Relaxed crystal structures

PbIn2O5 (Cmcm), relaxed in r2SCAN:
{"group": "Cmcm", "cell": {"a": 4.089, "b": 10.869, "c": 10.762}, "sites": [["Pb", "4c", 0, 0.1829, 0.25], ["In", "8f", 0, 0.1392, 0.5644], ["O", "4c", 0, 0.7628, 0.25], ["O", "8f", 0, 0.0476, 0.112], ["O", "8f", 0, 0.3002, 0.0773]]}

PbIn2O5 (Pnma), relaxed in r2SCAN:
{"group": "Pnma", "cell": {"a": 7.525, "b": 3.749, "c": 14.95}, "sites": [["Pb", "4c", 0.1359, 0.75, 0.4292], ["In", "4c", 0.0837, 0.75, 0.1003], ["In", "4c", 0.3584, 0.25, 0.2289], ["O", "4c", 0.3233, 0.75, 0.3265], ["O", "4c", 0.3689, 0.75, 0.5136], ["O", "4c", 0.3652, 0.75, 0.1496], ["O", "4c", 0.0894, 0.25, 0.1946], ["O", "4c", 0.0313, 0.25, 0.4388]]}

In2TiO5 (Pnma), no spin, relaxed in r2SCAN:
{"group": "Pnma", "cell": {"a": 7.277, "b": 3.5, "c": 14.955}, "sites": [["Ti", "4c", 0.1088, 0.75, 0.4222], ["In", "4c", 0.0999, 0.75, 0.0834], ["In", "4c", 0.3275, 0.25, 0.2395], ["O", "4c", 0.2411, 0.75, 0.3195], ["O", "4c", 0.3464, 0.75, 0.4957], ["O", "4c", 0.3714, 0.75, 0.1487], ["O", "4c", 0.0609, 0.25, 0.1756], ["O", "4c", 0.0737, 0.25, 0.4546]]}
